Relaxed surfaces of MgTiTa2N4 (P-3m1)

Miller indices refer to the conventional cell with roughly a = 3.0 Å, c = 10.4 Å. A slab's termination, or an adsorbate's site, needn't be the most stable one. Unless it was free, the lattice is the bulk crystal's, which may come from another functional.

A (10-10) slab (4 Mg, 16 N, 8 Ta and 4 Ti atoms), relaxed in r2SCAN:
32
Lattice="3.0038 0 0 0 10.3647 0 0 0 26.1727" pbc="T T F"
Ta 1.502 7.721 7.687
N 0 6.375 8.3
N 0 9.057 8.305
Mg 1.502 0.021 9.218
Ti 1.502 5.279 9.294
N 0 1.318 10.047
N 0 4.018 10.012
Ta 0 7.753 10.125
Ta 1.502 2.589 10.799
N 1.502 6.392 10.956
N 1.502 9.027 10.976
Mg 0 0.008 11.794
Ti 0 5.126 11.799
N 1.502 1.345 12.603
N 1.502 3.97 12.621
Ta 1.502 7.74 12.716
Ta 0 2.624 13.457
N 0 6.395 13.552
N 0 9.02 13.57
Ti 1.502 5.239 14.374
Mg 1.502 10.357 14.379
N 0 1.337 15.196
N 0 3.973 15.216
Ta 0 7.776 15.374
Ta 1.502 2.612 16.047
N 1.502 9.047 16.126
N 1.502 6.347 16.161
Ti 0 5.086 16.879
Mg 0 10.344 16.954
N 1.502 1.308 17.868
N 1.502 3.989 17.872
Ta 0 2.644 18.486

A (01-11) slab (5 Mg, 20 N, 10 Ta and 5 Ti atoms, net moment 0.5 μB), relaxed in r2SCAN with the first 16 atoms held:
40
Lattice="3.0038 0 0 -1.5019 10.6861 0 0 0 28.4273" pbc="T T F"
N 0 10.444 11.85
N 1.502 5.351 12.234
Mg 0 1.267 12.365
N 0 7.868 12.496
N 1.502 2.775 12.881
Ta 0 4.236 13.408
Ti 1.502 6.926 13.627
Ta 0 9.616 13.846
N 0 0.391 14.373
N 0 5.984 14.757
Mg 1.502 1.9 14.888
N 1.502 8.502 15.019
N 0 3.409 15.404
Ta 1.502 4.87 15.931
Ti 0 7.56 16.15
Ta 1.502 10.249 16.369
N 0 6.748 7.707
Ti 1.502 5.908 8.567
Ta 0 8.386 8.952
N 1.502 9.813 9.218
N 0 4.734 9.726
Mg 1.502 0.644 9.852
N 1.502 7.269 10.032
N 0 2.123 10.368
Ta 1.502 3.529 10.806
Ti 0 6.198 11.109
Ta 1.502 8.992 11.362
N 1.502 1.043 16.904
N 1.502 6.631 17.308
Mg 0 2.554 17.382
N 0 9.153 17.562
N 1.502 4.02 17.918
Ta 0 5.491 18.415
Ta 1.502 0.294 18.826
Ti 1.502 8.253 18.783
N 0 1.581 19.447
Mg 1.502 3.12 19.93
N 0 7.239 19.881
N 0 4.622 20.499
Ta 1.502 6.067 20.779

A (01-13) slab (10 Mg, 40 N, 20 Ta and 10 Ti atoms), relaxed in r2SCAN:
80
Lattice="6.0077 0 0 -1.5019 12.9743 0 0 0 25.2908" pbc="T T F"
Ti 0.002 4.107 7.748
N 3.006 0.2 8.152
N 0.001 6.124 8.169
N 3.006 6.391 8.26
N 0 0.07 8.395
Ta 1.443 1.512 8.437
Ta 4.565 1.518 8.437
Mg -0.009 11.384 8.442
Mg 3.009 11.408 8.442
N 1.49 9.782 8.471
N 4.518 9.771 8.467
N 1.525 3.676 8.829
N 4.484 3.677 8.831
Ta 0.001 8.269 8.804
Ta 3.001 8.359 8.793
Ti 1.572 5.731 9.343
Ti 4.439 5.733 9.345
N 1.491 7.72 10.203
N 4.517 7.721 10.205
Ta 3.005 3.215 10.347
Ta 0.001 3.18 10.41
N 1.499 1.58 10.456
N 4.51 1.58 10.456
N 0.007 11.402 10.622
N 2.996 11.405 10.624
Mg 4.507 12.945 10.621
Mg 1.501 12.971 10.609
Ta 1.502 9.856 10.758
Ta 4.505 9.856 10.757
N 3.004 5.286 10.934
N 0.002 5.28 10.955
Ti 0.005 7.188 11.601
Ti 3 7.234 11.572
N -0.005 9.261 12.258
N 3.009 9.271 12.26
N 3.004 3.147 12.524
Ta 1.504 4.71 12.469
Ta 4.505 4.708 12.469
Mg 1.502 1.565 12.645
Mg 4.506 1.565 12.645
N 0.001 3.155 12.56
N 1.501 12.949 12.731
Ta -0.002 11.394 12.821
Ta 3.005 11.396 12.822
N 4.506 12.957 12.767
N 1.507 6.843 13.033
N 4.501 6.833 13.031
Ti 1.497 8.916 13.69
Ti 4.51 8.87 13.718
N 1.5 10.824 14.336
N 4.506 10.818 14.357
Ta -0.001 6.248 14.533
Ta 3.005 6.248 14.534
Mg 0.001 3.132 14.682
Mg 3.003 3.158 14.669
N 1.495 4.702 14.668
N 4.513 4.699 14.667
N 4.501 1.55 14.835
N 1.505 1.55 14.835
Ta 1.501 12.924 14.881
Ta 4.505 12.889 14.944
N 0.011 8.384 15.087
N 2.992 8.383 15.086
Ti -0.07 10.373 15.948
Ti 3.071 10.371 15.946
Ta 4.509 7.745 16.498
Ta 1.501 7.835 16.487
N -0.023 12.428 16.461
N 3.025 12.427 16.46
Mg 1.511 4.72 16.848
Mg 4.5 4.695 16.849
N 0.012 6.322 16.82
N 2.992 6.333 16.824
Ta 1.561 1.617 16.854
Ta 4.446 1.612 16.854
N 3.003 3.06 16.896
N 4.504 9.713 17.031
N -0.002 2.93 17.139
N 1.501 9.98 17.122
Ti 1.5 11.997 17.543

A (10-11) slab (10 Mg, 40 N, 20 Ta and 10 Ti atoms), relaxed in r2SCAN:
80
Lattice="3.0038 0 0 0 21.3723 0 0 0 27.5157" pbc="T T F"
Mg 0 21.369 7.611
Ta 0 7.732 7.803
Ta 1.502 18.53 7.826
N 1.502 6.288 8.097
N 0 17.102 8.122
N 1.502 1.022 8.634
N 1.502 8.864 8.707
N 0 11.878 8.704
Ti 0 5.015 8.837
Ti 1.502 15.845 8.846
N 0 19.654 8.87
N 0 14.46 9.248
N 1.502 3.634 9.252
Ta 1.502 12.746 9.573
Ta 0 2.087 9.701
Mg 0 10.076 9.747
Mg 1.502 20.728 10.052
Ta 1.502 7.257 10.197
Ta 0 17.986 10.246
N 0 5.736 10.7
N 1.502 16.453 10.737
N 0 0.447 11.143
N 1.502 11.176 11.053
Ti 1.502 4.321 11.245
Ti 0 14.983 11.236
N 0 8.321 11.297
N 1.502 19.02 11.399
N 0 2.993 11.776
N 1.502 13.698 11.755
Ta 0 12.187 12.242
Ta 1.502 1.485 12.286
Mg 1.502 9.436 12.416
Mg 0 20.097 12.557
Ta 0 6.65 12.711
Ta 1.502 17.338 12.751
N 1.502 5.127 13.217
N 0 15.814 13.237
N 0 10.517 13.594
N 1.502 21.183 13.679
Ti 0 3.76 13.758
N 1.502 7.709 13.837
Ti 1.502 14.446 13.758
N 0 18.375 13.921
N 1.502 2.393 14.299
N 0 13.078 14.278
Ta 0 0.869 14.805
Ta 1.502 11.554 14.764
Mg 0 8.795 14.958
Mg 1.502 19.456 15.1
Ta 1.502 6.035 15.23
Ta 0 16.705 15.273
N 0 4.527 15.74
N 1.502 15.194 15.761
N 1.502 9.872 16.117
N 0 20.571 16.218
Ti 1.502 3.198 16.271
Ti 0 13.909 16.279
N 0 7.072 16.373
N 1.502 17.716 16.462
N 0 1.784 16.816
N 1.502 12.439 16.779
Ta 1.502 0.263 17.318
Ta 0 10.906 17.269
Mg 1.502 8.164 17.464
Ta 0 5.433 17.815
Mg 0 18.816 17.768
Ta 1.502 16.146 17.943
N 1.502 3.886 18.264
N 0 14.432 18.268
N 0 9.238 18.645
Ti 0 2.505 18.679
Ti 1.502 13.047 18.67
N 0 17.014 18.811
N 1.502 20.028 18.809
N 1.502 6.498 18.882
N 1.502 1.232 19.419
N 0 11.79 19.394
Ta 1.502 10.362 19.69
Ta 0 21.16 19.712
Mg 0 7.523 19.905
